Relaxed structures from a DFT study of interstitial Co inside the layer in free-standing monolayer 2H-MoTe2

They can include metastable forms and reference structures, such as a clean host or a free molecule. Learned potentials proposed many of the starting structures, and made any amorphous part.

A slab (CoMo36Te72, charge +2, net moment 1 μB), relaxed in r2SCAN+rVV10:
109
Lattice="21.2375 0 0 -10.6187 18.3922 0 0 0 20" pbc="T T F"
Te -1.764 5.258 8.081
Te -8.734 17.311 8.076
Te 5.206 17.312 8.075
Te 3.555 2.037 8.202
Te 14.153 2.037 8.201
Te 7.094 2.054 8.195
Te 10.614 2.054 8.195
Te 1.769 5.126 8.203
Te 5.315 5.111 8.212
Te 8.854 5.116 8.197
Te 12.394 5.111 8.212
Te 15.94 5.125 8.205
Te -3.549 8.206 8.213
Te 0.02 8.206 8.214
Te 3.555 8.182 8.196
Te 7.089 8.172 8.197
Te 10.62 8.172 8.198
Te 14.154 8.182 8.196
Te -5.302 11.247 8.196
Te 1.774 11.247 8.196
Te 5.315 11.228 8.195
Te 8.855 11.236 8.211
Te 12.394 11.228 8.195
Te -1.764 11.255 8.198
Te -7.064 14.288 8.216
Te -3.528 14.308 8.197
Te 0 14.308 8.198
Te 3.537 14.289 8.216
Te 7.067 14.296 8.201
Te 10.641 14.297 8.203
Te -5.282 17.377 8.217
Te -1.764 17.372 8.197
Te 1.754 17.377 8.216
Te -0.012 2.05 8.27
Te 17.72 2.049 8.27
Te 8.854 17.361 8.273
Mo 7.106 0.019 10
Mo 10.604 0.019 10
Co 19.473 1.025 10.002
Mo 1.81 3.086 10
Mo 5.32 3.051 10
Mo 8.854 3.078 10
Mo 12.39 3.05 10
Mo 15.896 3.083 10
Mo -1.764 3.44 9.999
Mo -3.501 6.134 9.999
Mo -0.027 6.133 9.999
Mo 3.532 6.146 10
Mo 7.09 6.135 10
Mo 10.619 6.134 10
Mo 14.176 6.146 10
Mo -1.765 9.221 9.999
Mo 1.799 9.215 9.999
Mo 5.324 9.192 10
Mo 8.854 9.189 10
Mo 12.386 9.193 10
Mo 15.91 9.214 10
Mo 3.548 12.24 9.999
Mo 14.16 12.24 10
Mo -3.534 12.269 10
Mo 0.007 12.269 9.999
Mo 7.068 12.264 10
Mo 10.641 12.262 10
Mo -5.291 15.323 10
Mo -1.764 15.331 10
Mo 1.763 15.324 10
Mo 8.851 15.278 10
Mo -8.839 15.368 10
Mo 5.314 15.368 10
Mo -10.316 18.192 10.001
Mo 6.788 18.193 10
Mo -7.107 18.374 10
Mo 3.579 18.375 10
Te 17.72 2.049 11.73
Te -0.011 2.05 11.731
Te 8.854 17.361 11.727
Te 3.555 2.038 11.798
Te 14.153 2.037 11.799
Te 7.094 2.054 11.805
Te 10.614 2.054 11.804
Te 1.769 5.126 11.796
Te 5.315 5.112 11.787
Te 8.854 5.116 11.802
Te 12.394 5.111 11.787
Te 15.94 5.126 11.795
Te -3.548 8.206 11.786
Te 0.02 8.206 11.785
Te 3.555 8.182 11.803
Te 7.089 8.172 11.802
Te 10.62 8.172 11.801
Te 14.154 8.182 11.803
Te -5.302 11.247 11.803
Te 1.774 11.247 11.803
Te 5.315 11.228 11.804
Te 8.854 11.236 11.788
Te 12.394 11.228 11.805
Te -1.764 11.255 11.801
Te -7.064 14.288 11.784
Te -3.528 14.308 11.802
Te 0.001 14.308 11.801
Te 3.537 14.288 11.783
Te 7.067 14.296 11.799
Te 10.641 14.297 11.796
Te -5.282 17.377 11.783
Te -1.764 17.372 11.803
Te 1.754 17.377 11.783
Te -1.764 5.258 11.918
Te -8.734 17.31 11.925
Te 5.206 17.312 11.924

A slab (CoMo36Te72, charge +2, net moment 3 μB), relaxed in r2SCAN+rVV10:
109
Lattice="21.2375 0 0 -10.6187 18.3922 0 0 0 20" pbc="T T F"
Te -1.764 5.253 8.082
Te -8.722 17.304 8.082
Te 5.193 17.303 8.083
Te 3.558 2.035 8.202
Te 14.151 2.035 8.203
Te 7.095 2.054 8.196
Te 10.614 2.054 8.196
Te 1.772 5.129 8.202
Te 5.316 5.113 8.212
Te 8.854 5.118 8.198
Te 12.392 5.113 8.213
Te 15.937 5.129 8.202
Te -3.548 8.203 8.215
Te 0.019 8.203 8.215
Te 3.557 8.183 8.197
Te 7.09 8.174 8.198
Te 10.619 8.174 8.198
Te 14.152 8.183 8.197
Te -5.302 11.244 8.195
Te 1.773 11.244 8.196
Te 5.316 11.23 8.196
Te 8.854 11.241 8.213
Te 12.393 11.23 8.196
Te -1.764 11.252 8.198
Te -7.059 14.284 8.215
Te -3.526 14.304 8.197
Te -0.002 14.304 8.197
Te 3.53 14.284 8.215
Te 7.068 14.303 8.203
Te 10.64 14.303 8.202
Te -5.275 17.373 8.214
Te -1.764 17.37 8.196
Te 1.747 17.372 8.215
Te 0.012 2.051 8.266
Te 17.696 2.05 8.266
Te 8.854 17.366 8.265
Mo 7.107 0.017 10
Mo 10.602 0.018 10
Co 19.473 1.025 10
Mo 1.817 3.093 10
Mo 5.321 3.052 10
Mo 8.855 3.079 10
Mo 12.388 3.052 10
Mo 15.892 3.092 10
Mo -1.765 3.427 10
Mo -3.499 6.13 10
Mo -0.03 6.131 10
Mo 3.534 6.147 10
Mo 7.09 6.137 10
Mo 10.618 6.138 10
Mo 14.175 6.147 10
Mo -1.764 9.219 10
Mo 1.798 9.212 10
Mo 5.324 9.194 10
Mo 8.855 9.192 10
Mo 12.384 9.194 10
Mo 15.91 9.212 10
Mo 3.547 12.237 10
Mo 14.163 12.238 10
Mo -3.534 12.265 10
Mo 0.005 12.266 10
Mo 7.067 12.267 10
Mo 10.641 12.268 10
Mo -5.287 15.32 10
Mo -1.764 15.328 10
Mo 1.757 15.319 10
Mo 8.855 15.283 10
Mo -8.83 15.363 10
Mo 5.3 15.363 10
Mo -10.303 18.216 10
Mo 6.775 18.217 10
Mo -7.095 18.366 10
Mo 3.566 18.366 10
Te 0.012 2.051 11.734
Te 17.696 2.051 11.734
Te 8.854 17.366 11.735
Te 3.558 2.035 11.798
Te 14.151 2.035 11.798
Te 7.095 2.054 11.803
Te 10.614 2.054 11.804
Te 1.772 5.129 11.798
Te 5.316 5.113 11.788
Te 8.854 5.118 11.802
Te 12.392 5.113 11.787
Te 15.937 5.129 11.798
Te -3.548 8.203 11.785
Te 0.019 8.203 11.785
Te 3.557 8.183 11.803
Te 7.09 8.174 11.802
Te 10.619 8.174 11.802
Te 14.152 8.183 11.803
Te -5.302 11.244 11.804
Te 1.773 11.244 11.804
Te 5.316 11.23 11.804
Te 8.855 11.241 11.787
Te 12.393 11.23 11.803
Te -1.765 11.252 11.802
Te -7.059 14.284 11.785
Te -3.526 14.304 11.802
Te -0.003 14.303 11.803
Te 3.53 14.283 11.785
Te 7.068 14.303 11.798
Te 10.64 14.303 11.798
Te -5.275 17.373 11.785
Te -1.764 17.371 11.804
Te 1.746 17.372 11.785
Te -1.764 5.253 11.917
Te -8.722 17.303 11.918
Te 5.193 17.303 11.918

A slab (CoMo36Te72, charge +2, net moment 3 μB), relaxed in r2SCAN+rVV10:
109
Lattice="21.2375 0 0 -10.6187 18.3922 0 0 0 20" pbc="T T F"
Te -1.749 5.277 8.102
Te 1.793 5.299 8.109
Te -7.044 14.287 8.149
Te -5.216 17.316 8.105
Te 5.176 17.282 8.102
Te 7.073 2.03 8.215
Te 10.629 2.047 8.194
Te 14.192 2.023 8.206
Te 0.062 2.229 8.178
Te 5.306 5.116 8.206
Te 8.854 5.098 8.208
Te 12.409 5.092 8.213
Te 15.963 5.081 8.205
Te -3.558 8.203 8.214
Te 3.568 8.223 8.203
Te 7.094 8.16 8.194
Te 10.628 8.154 8.2
Te 14.159 8.151 8.192
Te 0.007 8.25 8.209
Te -5.32 11.234 8.199
Te 5.306 11.225 8.195
Te 8.843 11.207 8.204
Te 12.397 11.218 8.213
Te -1.776 11.258 8.189
Te 1.759 11.259 8.192
Te 7.004 14.245 8.179
Te -3.537 14.294 8.223
Te -0.013 14.302 8.191
Te 3.498 14.27 8.203
Te 10.595 14.26 8.201
Te 8.75 17.239 8.199
Te -1.756 17.37 8.2
Te 1.743 17.364 8.211
Te 3.487 2.041 8.281
Te 17.829 1.968 8.304
Te -8.859 17.355 8.411
Mo 10.61 0.016 10
Mo 19.845 0.816 10
Co 1.394 0.899 10
Mo 8.86 3.05 10
Mo 12.41 3.037 10
Mo 15.963 3.042 10
Mo 5.301 3.074 10
Mo -1.655 3.431 10
Mo 1.756 3.435 10
Mo -3.505 6.135 10
Mo 7.078 6.129 10
Mo 10.63 6.117 10
Mo 14.196 6.116 10
Mo 0.022 6.185 10
Mo 3.53 6.177 10
Mo -1.779 9.236 10
Mo 1.789 9.24 10
Mo 5.342 9.201 10
Mo 8.854 9.169 10
Mo 12.401 9.166 10
Mo 15.897 9.198 10
Mo -3.546 12.238 10
Mo 3.529 12.237 10
Mo 7.062 12.238 10
Mo 10.611 12.229 10
Mo -7.07 12.283 10
Mo -0.012 12.27 10
Mo 12.441 15.149 10
Mo 8.763 15.18 10
Mo -5.329 15.35 10
Mo -1.756 15.331 10
Mo 1.744 15.309 10
Mo 5.259 15.309 10
Mo 6.828 18.118 10
Mo -6.818 18.264 10
Mo -3.549 18.349 10
Mo 3.544 18.361 10
Te -8.858 17.354 11.59
Te 3.487 2.04 11.72
Te 17.828 1.968 11.696
Te 7.073 2.03 11.785
Te 10.629 2.047 11.806
Te 14.192 2.023 11.793
Te 0.061 2.229 11.823
Te 5.307 5.116 11.794
Te 8.855 5.098 11.793
Te 12.409 5.091 11.787
Te 15.963 5.081 11.794
Te -3.558 8.203 11.786
Te 3.568 8.223 11.797
Te 7.094 8.16 11.807
Te 10.628 8.153 11.8
Te 14.159 8.15 11.808
Te 0.006 8.25 11.791
Te -5.32 11.234 11.801
Te 5.306 11.225 11.806
Te 8.843 11.207 11.796
Te 12.397 11.218 11.787
Te -1.776 11.257 11.811
Te 1.758 11.259 11.809
Te 7.004 14.245 11.822
Te -3.537 14.294 11.777
Te -0.013 14.302 11.81
Te 3.498 14.27 11.798
Te 10.595 14.26 11.8
Te 8.75 17.24 11.801
Te -1.756 17.37 11.8
Te 1.743 17.364 11.79
Te -1.75 5.277 11.898
Te 1.792 5.299 11.892
Te -7.044 14.287 11.851
Te -5.216 17.316 11.895
Te 5.175 17.283 11.898

A slab (CoMo36Te72, net moment 1 μB), relaxed in r2SCAN+rVV10:
109
Lattice="21.2375 0 0 -10.6187 18.3922 0 0 0 20" pbc="T T F"
Te 17.654 2.068 8.149
Te -1.761 5.276 8.095
Te -8.754 17.315 8.142
Te 5.167 17.278 8.094
Te 3.574 2.027 8.213
Te 7.093 2.042 8.228
Te 10.608 2.041 8.221
Te 14.132 2.025 8.195
Te 0.051 2.111 8.166
Te 1.779 5.141 8.219
Te 5.317 5.107 8.234
Te 8.854 5.108 8.229
Te 12.392 5.106 8.232
Te 15.93 5.14 8.195
Te -3.548 8.216 8.225
Te 0.015 8.222 8.219
Te 3.55 8.185 8.222
Te 7.085 8.17 8.232
Te 10.621 8.17 8.229
Te 14.155 8.183 8.221
Te -5.306 11.247 8.225
Te 1.762 11.243 8.225
Te 5.304 11.225 8.221
Te 8.854 11.234 8.234
Te 12.397 11.227 8.228
Te -1.773 11.256 8.224
Te -7.062 14.286 8.241
Te -3.536 14.302 8.23
Te -0.018 14.298 8.224
Te 3.504 14.267 8.219
Te 7.055 14.28 8.218
Te 10.65 14.283 8.212
Te 8.816 17.291 8.167
Te -5.285 17.365 8.24
Te -1.776 17.363 8.225
Te 1.727 17.355 8.224
Co 19.48 1.015 9.569
Mo -1.733 3.369 9.939
Mo 6.833 18.207 9.937
Mo 7.097 0.004 10.029
Mo 10.597 0.003 10.021
Mo 12.387 3.043 10.011
Mo 1.828 3.08 9.993
Mo 5.321 3.051 10.022
Mo 8.855 3.067 10.026
Mo 15.889 3.087 9.964
Mo -3.513 6.148 9.993
Mo 7.087 6.128 10.026
Mo 10.621 6.129 10.024
Mo 14.177 6.142 10.011
Mo -0.026 6.171 10
Mo 3.542 6.15 10.016
Mo -1.764 9.222 10.018
Mo 1.785 9.21 10.022
Mo 5.313 9.194 10.025
Mo 8.856 9.19 10.025
Mo 12.389 9.189 10.026
Mo 15.915 9.212 10.021
Mo 3.534 12.24 10.022
Mo 7.062 12.249 10.016
Mo 14.164 12.242 10.028
Mo -3.539 12.264 10.029
Mo -0.006 12.265 10.026
Mo 10.637 12.258 10.021
Mo -8.832 15.336 10.021
Mo -5.295 15.318 10.03
Mo -1.773 15.324 10.029
Mo 1.749 15.308 10.017
Mo 5.261 15.328 9.998
Mo 8.865 15.267 9.992
Mo -10.389 18.259 10.014
Mo -7.079 18.372 10.022
Mo 3.536 18.358 9.993
Te 17.748 2.013 11.621
Te -0.001 2.054 11.698
Te 8.838 17.365 11.696
Te 3.543 2.041 11.813
Te 7.089 2.047 11.824
Te 10.624 2.043 11.82
Te 14.179 2.029 11.786
Te 1.762 5.115 11.79
Te 5.307 5.107 11.81
Te 8.856 5.109 11.822
Te 12.405 5.099 11.8
Te 15.95 5.096 11.787
Te -3.543 8.187 11.798
Te 0.01 8.198 11.809
Te 3.546 8.177 11.823
Te 7.084 8.171 11.82
Te 10.622 8.168 11.823
Te 14.161 8.169 11.82
Te -5.305 11.239 11.829
Te -1.771 11.246 11.825
Te 1.766 11.241 11.823
Te 5.309 11.233 11.823
Te 8.849 11.242 11.809
Te 12.39 11.229 11.824
Te -7.071 14.289 11.814
Te -3.535 14.302 11.829
Te -0.007 14.302 11.826
Te 3.522 14.284 11.807
Te 7.069 14.308 11.789
Te 10.622 14.302 11.813
Te -5.291 17.37 11.816
Te -1.768 17.367 11.828
Te 1.755 17.366 11.798
Te -1.765 5.205 11.868
Te -8.767 17.322 11.906
Te 5.228 17.317 11.867

A slab (CoMo36Te72, net moment 1 μB), relaxed in r2SCAN+rVV10:
109
Lattice="21.2375 0 0 -10.6187 18.3922 0 0 0 20" pbc="T T F"
Te 0.006 2.21 8.095
Te -6.985 14.248 8.141
Te 6.935 14.211 8.094
Te 8.802 17.394 8.149
Te 7.084 2.04 8.235
Te 10.621 2.042 8.229
Te 14.16 2.039 8.232
Te 3.547 2.074 8.218
Te 17.698 2.073 8.195
Te 5.317 5.118 8.222
Te 8.852 5.103 8.232
Te 12.388 5.103 8.229
Te 15.922 5.117 8.221
Te -1.781 5.151 8.224
Te 1.782 5.155 8.22
Te -3.539 8.181 8.225
Te -0.005 8.19 8.224
Te 3.53 8.176 8.224
Te 7.072 8.158 8.222
Te 10.621 8.167 8.235
Te 14.164 8.16 8.228
Te -5.295 11.219 8.241
Te -1.769 11.236 8.23
Te 1.751 11.231 8.224
Te 5.273 11.2 8.22
Te 8.823 11.213 8.218
Te 12.417 11.216 8.213
Te 10.583 14.224 8.167
Te -3.517 14.298 8.241
Te -0.008 14.296 8.225
Te 3.495 14.288 8.224
Te -8.799 17.437 8.167
Te -5.277 17.352 8.213
Te -1.757 17.368 8.228
Te 1.757 17.367 8.221
Te 5.28 17.351 8.195
Co 10.627 16.34 9.568
Mo 0.031 0.303 9.938
Mo 8.599 15.143 9.938
Mo 3.597 0.015 9.993
Mo 10.623 0.001 10.026
Mo 17.656 0.02 9.964
Mo -1.745 3.084 9.993
Mo 1.743 3.102 9.999
Mo 5.308 3.084 10.017
Mo 8.855 3.061 10.026
Mo 12.389 3.062 10.023
Mo 15.944 3.075 10.011
Mo 3.553 6.144 10.022
Mo 7.08 6.127 10.026
Mo 10.622 6.123 10.026
Mo 14.157 6.122 10.026
Mo 17.682 6.146 10.021
Mo 0.003 6.155 10.018
Mo -1.771 9.197 10.029
Mo 1.762 9.197 10.026
Mo 5.302 9.172 10.022
Mo 8.83 9.183 10.017
Mo 12.405 9.191 10.022
Mo 15.931 9.175 10.029
Mo 3.517 12.242 10.018
Mo 10.632 12.199 9.992
Mo -7.064 12.269 10.022
Mo -3.527 12.251 10.03
Mo -0.005 12.257 10.029
Mo 7.03 12.261 9.999
Mo -8.621 15.192 10.011
Mo -5.312 15.305 10.022
Mo -1.753 15.33 10.029
Mo 1.746 15.328 10.021
Mo 5.303 15.291 9.993
Mo -3.53 18.375 10.022
Mo 3.536 18.369 10.011
Te 8.896 17.34 11.623
Te 10.606 14.299 11.695
Te -8.853 17.38 11.694
Te 3.53 2.048 11.791
Te 7.075 2.04 11.809
Te 10.624 2.042 11.823
Te 14.172 2.032 11.8
Te 17.718 2.031 11.786
Te -1.776 5.122 11.798
Te 1.777 5.131 11.808
Te 5.313 5.111 11.824
Te 8.852 5.104 11.82
Te 12.389 5.1 11.822
Te 15.928 5.102 11.82
Te -3.538 8.172 11.829
Te -0.003 8.179 11.825
Te 3.533 8.175 11.825
Te 7.076 8.165 11.823
Te 10.617 8.175 11.809
Te 14.158 8.162 11.825
Te -5.303 11.222 11.815
Te -1.767 11.235 11.83
Te 1.761 11.235 11.825
Te 5.291 11.217 11.808
Te 8.837 11.241 11.791
Te 12.391 11.236 11.814
Te -3.524 14.304 11.815
Te 0 14.3 11.829
Te 3.523 14.299 11.798
Te -5.307 17.366 11.814
Te -1.762 17.372 11.825
Te 1.773 17.368 11.82
Te 5.328 17.354 11.786
Te 0.003 2.139 11.867
Te -7 14.256 11.906
Te 6.995 14.25 11.867

A slab (CoMo36Te72, net moment 3 μB), relaxed in r2SCAN+rVV10:
109
Lattice="21.2375 0 0 -10.6187 18.3922 0 0 0 20" pbc="T T F"
Te -0.001 2.212 8.09
Te -6.948 14.23 8.085
Te 6.962 14.238 8.082
Te 7.068 2.038 8.208
Te 10.615 2.045 8.202
Te 14.161 2.038 8.216
Te 3.516 2.065 8.216
Te 17.706 2.057 8.207
Te -1.782 5.149 8.215
Te 5.312 5.116 8.2
Te 8.847 5.105 8.202
Te 12.383 5.105 8.2
Te 15.92 5.114 8.198
Te 1.78 5.164 8.2
Te -3.536 8.18 8.193
Te 0 8.196 8.195
Te 3.536 8.186 8.196
Te 7.075 8.166 8.196
Te 10.614 8.178 8.216
Te 14.158 8.164 8.197
Te -5.289 11.216 8.215
Te -1.756 11.236 8.195
Te 1.764 11.24 8.194
Te 5.292 11.219 8.215
Te 8.825 11.236 8.2
Te 12.403 11.235 8.203
Te -3.496 14.293 8.201
Te 0.005 14.3 8.196
Te 3.514 14.302 8.215
Te -5.303 17.344 8.211
Te -1.763 17.372 8.199
Te 1.763 17.373 8.196
Te 5.3 17.353 8.201
Te 10.637 14.297 8.291
Te -8.86 17.376 8.263
Te 8.87 17.394 8.283
Mo 3.568 0.013 9.996
Mo 10.621 0.003 9.997
Mo 17.646 0.021 10
Mo 0.023 0.383 9.999
Mo -1.742 3.09 9.998
Mo 1.718 3.13 9.997
Mo 5.3 3.081 9.996
Mo 8.844 3.062 9.997
Mo 12.383 3.066 9.998
Mo 15.939 3.081 9.998
Mo 7.08 6.131 9.997
Mo 10.616 6.124 9.997
Mo 14.15 6.126 9.997
Mo 0.006 6.171 9.997
Mo 3.552 6.157 9.997
Mo 17.675 6.154 9.997
Mo -1.768 9.202 9.996
Mo 1.767 9.208 9.997
Mo 5.305 9.175 9.999
Mo 8.823 9.2 9.999
Mo 12.407 9.196 9.998
Mo 15.932 9.169 9.997
Mo 10.611 12.193 9.999
Mo -7.055 12.281 9.997
Mo -3.508 12.252 9.996
Mo 0.005 12.258 9.997
Mo 3.518 12.25 9.999
Mo 7.052 12.285 10
Mo -8.526 15.149 9.997
Mo 8.537 15.128 10
Mo -5.292 15.259 9.996
Mo -1.745 15.329 9.996
Mo 1.749 15.336 9.998
Mo 5.318 15.292 10
Co 10.613 16.352 9.991
Mo -3.532 18.378 9.996
Mo 3.534 18.368 9.999
Te 10.638 14.299 11.706
Te -8.86 17.375 11.729
Te 8.871 17.393 11.713
Te 7.068 2.038 11.784
Te 10.614 2.045 11.792
Te 14.161 2.039 11.781
Te 3.517 2.064 11.778
Te 17.706 2.058 11.791
Te 5.311 5.115 11.794
Te 8.847 5.104 11.792
Te 12.383 5.105 11.795
Te 15.92 5.115 11.797
Te -1.782 5.15 11.78
Te 1.78 5.164 11.794
Te -3.536 8.181 11.8
Te 0 8.196 11.799
Te 3.535 8.185 11.799
Te 7.075 8.165 11.8
Te 10.615 8.177 11.781
Te 14.158 8.164 11.797
Te -5.288 11.216 11.778
Te -1.757 11.236 11.798
Te 1.763 11.239 11.802
Te 5.291 11.219 11.784
Te 8.826 11.235 11.799
Te 12.404 11.235 11.793
Te -3.497 14.293 11.791
Te 0.004 14.3 11.798
Te 3.512 14.302 11.783
Te -5.302 17.345 11.781
Te -1.764 17.372 11.794
Te 1.761 17.373 11.799
Te 5.3 17.354 11.798
Te 0 2.212 11.907
Te -6.947 14.23 11.908
Te 6.962 14.238 11.918

A slab (CoMo36Te72, net moment 5 μB), relaxed in r2SCAN+rVV10:
109
Lattice="21.2375 0 0 -10.6187 18.3922 0 0 0 20" pbc="T T F"
Te 0.007 2.218 8.071
Te -6.923 14.222 8.073
Te 6.939 14.224 8.07
Te 7.08 2.044 8.221
Te 14.169 2.044 8.22
Te 3.532 2.071 8.213
Te 10.624 2.05 8.208
Te 17.717 2.07 8.212
Te 5.321 5.118 8.206
Te 8.857 5.111 8.209
Te 12.391 5.111 8.209
Te 15.926 5.119 8.206
Te -1.776 5.157 8.216
Te 1.786 5.157 8.216
Te -3.528 8.181 8.203
Te 0.005 8.193 8.201
Te 3.537 8.181 8.203
Te 7.082 8.169 8.205
Te 10.624 8.184 8.22
Te 14.166 8.168 8.207
Te -5.269 11.209 8.216
Te -1.75 11.233 8.202
Te 1.76 11.234 8.2
Te 5.281 11.211 8.214
Te 8.828 11.244 8.213
Te 12.422 11.242 8.213
Te -3.489 14.294 8.217
Te 0.005 14.3 8.203
Te 3.5 14.296 8.215
Te -5.288 17.35 8.212
Te -1.755 17.376 8.206
Te 1.766 17.377 8.204
Te 5.302 17.351 8.211
Te 10.628 14.308 8.286
Te -8.838 17.374 8.288
Te 8.857 17.373 8.288
Mo 3.595 0.03 10.001
Mo 10.624 0.009 10.004
Mo 17.66 0.029 9.998
Mo 0.009 0.417 9.998
Mo -1.717 3.104 10.001
Mo 1.729 3.105 10.002
Mo 5.303 3.086 10.005
Mo 8.858 3.07 10.005
Mo 12.392 3.07 10.004
Mo 15.945 3.085 10.003
Mo 7.088 6.131 10.005
Mo 10.624 6.132 10.005
Mo 14.158 6.13 10.005
Mo -3.553 6.155 10.005
Mo 0.005 6.171 10.004
Mo 3.563 6.154 10.005
Mo -5.295 9.172 10.006
Mo -1.758 9.202 10.006
Mo 1.768 9.202 10.005
Mo 5.305 9.174 10.004
Mo 8.833 9.2 10.003
Mo 12.413 9.2 10.004
Mo -3.501 12.244 10.005
Mo 3.511 12.245 10.002
Mo 10.626 12.213 10
Mo -7.017 12.285 10.003
Mo 0.005 12.257 10.005
Mo 7.029 12.288 10
Mo -8.482 15.121 9.999
Mo 8.5 15.121 9.996
Mo -5.295 15.272 10.003
Mo -1.737 15.335 10.005
Mo 1.747 15.336 10.003
Mo 5.308 15.273 9.999
Co 10.627 16.352 9.992
Mo -3.524 18.377 10.005
Mo 3.536 18.376 10.002
Te 10.627 14.31 11.707
Te -8.842 17.372 11.706
Te 8.858 17.371 11.704
Te 7.079 2.044 11.789
Te 14.17 2.042 11.787
Te 3.53 2.068 11.792
Te 10.625 2.05 11.801
Te 17.718 2.067 11.79
Te 5.321 5.118 11.804
Te 8.857 5.111 11.801
Te 12.391 5.11 11.801
Te 15.927 5.117 11.803
Te -1.776 5.154 11.791
Te 1.785 5.155 11.792
Te -3.528 8.18 11.808
Te 0.005 8.192 11.809
Te 3.538 8.182 11.806
Te 7.082 8.17 11.803
Te 10.623 8.185 11.788
Te 14.165 8.168 11.803
Te -5.271 11.21 11.793
Te -1.75 11.234 11.809
Te 1.762 11.235 11.808
Te 5.283 11.213 11.79
Te 8.828 11.247 11.789
Te 12.42 11.244 11.791
Te -3.491 14.295 11.792
Te 0.006 14.301 11.806
Te 3.504 14.297 11.788
Te -5.291 17.35 11.793
Te -1.755 17.376 11.804
Te 1.768 17.376 11.802
Te 5.305 17.35 11.789
Te 0.006 2.213 11.929
Te -6.927 14.224 11.93
Te 6.941 14.226 11.926

A slab (CoMo36Te72, charge +1, net moment 2 μB), relaxed in r2SCAN+rVV10:
109
Lattice="21.2375 0 0 -10.6187 18.3922 0 0 0 20" pbc="T T F"
Te -1.771 5.242 8.096
Te -8.715 17.297 8.096
Te 5.198 17.311 8.094
Te 3.55 2.032 8.204
Te 14.139 2.037 8.202
Te 7.088 2.05 8.199
Te 10.607 2.051 8.198
Te 1.765 5.124 8.203
Te 5.307 5.11 8.214
Te 8.847 5.117 8.202
Te 12.387 5.113 8.214
Te 15.928 5.132 8.203
Te -3.551 8.202 8.213
Te 0.012 8.2 8.215
Te 3.548 8.182 8.199
Te 7.082 8.175 8.202
Te 10.614 8.176 8.202
Te 14.149 8.184 8.199
Te -5.303 11.242 8.197
Te -1.767 11.249 8.2
Te 1.768 11.244 8.198
Te 5.309 11.232 8.199
Te 8.849 11.245 8.214
Te 12.39 11.233 8.199
Te -7.054 14.278 8.21
Te -3.526 14.3 8.2
Te -0.004 14.302 8.199
Te 3.527 14.287 8.215
Te 7.065 14.304 8.201
Te 10.637 14.305 8.203
Te -5.271 17.366 8.21
Te -1.766 17.368 8.197
Te 1.743 17.371 8.214
Te 0.005 2.035 8.259
Te 17.678 2.06 8.269
Te 8.864 17.372 8.261
Mo 7.105 0.01 10
Mo 10.598 0.013 10
Co 19.478 1.02 9.987
Mo 1.809 3.091 9.998
Mo 5.315 3.051 10
Mo 8.847 3.076 10
Mo 12.377 3.053 10
Mo 15.873 3.098 10
Mo -1.797 3.402 10
Mo -3.513 6.142 10
Mo -0.029 6.136 10
Mo 3.527 6.146 10
Mo 7.081 6.136 10
Mo 10.612 6.137 10
Mo 14.166 6.15 10
Mo -1.77 9.217 10.001
Mo 1.79 9.212 10.001
Mo 5.315 9.196 10.001
Mo 8.848 9.195 10
Mo 12.381 9.196 10
Mo 15.909 9.212 10
Mo 3.539 12.241 10.001
Mo 14.165 12.238 10
Mo -3.535 12.262 10
Mo 0.001 12.264 10.001
Mo 7.061 12.269 10
Mo 10.637 12.268 10
Mo -8.816 15.342 9.998
Mo -5.287 15.317 10
Mo -1.765 15.327 10
Mo 1.755 15.321 10.001
Mo 8.847 15.282 9.998
Mo 5.295 15.355 10
Mo -10.313 18.218 9.995
Mo 6.778 18.251 10
Mo -7.073 18.361 9.998
Mo 3.548 18.369 10
Te 0.002 2.033 11.732
Te 17.678 2.06 11.728
Te 8.863 17.375 11.73
Te 3.549 2.032 11.794
Te 14.14 2.037 11.799
Te 7.087 2.05 11.801
Te 10.607 2.051 11.803
Te 1.765 5.123 11.797
Te 5.306 5.11 11.787
Te 8.847 5.116 11.799
Te 12.387 5.113 11.787
Te 15.927 5.132 11.798
Te -3.552 8.202 11.788
Te 0.012 8.199 11.786
Te 3.548 8.181 11.802
Te 7.082 8.175 11.799
Te 10.614 8.176 11.799
Te 14.148 8.184 11.802
Te -5.303 11.242 11.804
Te -1.767 11.249 11.801
Te 1.768 11.244 11.803
Te 5.31 11.233 11.802
Te 8.849 11.246 11.786
Te 12.389 11.234 11.801
Te -7.055 14.279 11.788
Te -3.527 14.301 11.801
Te -0.004 14.303 11.802
Te 3.528 14.287 11.785
Te 7.067 14.305 11.797
Te 10.636 14.307 11.794
Te -5.272 17.367 11.788
Te -1.766 17.368 11.803
Te 1.743 17.372 11.787
Te -1.771 5.242 11.905
Te -8.718 17.299 11.899
Te 5.199 17.311 11.906
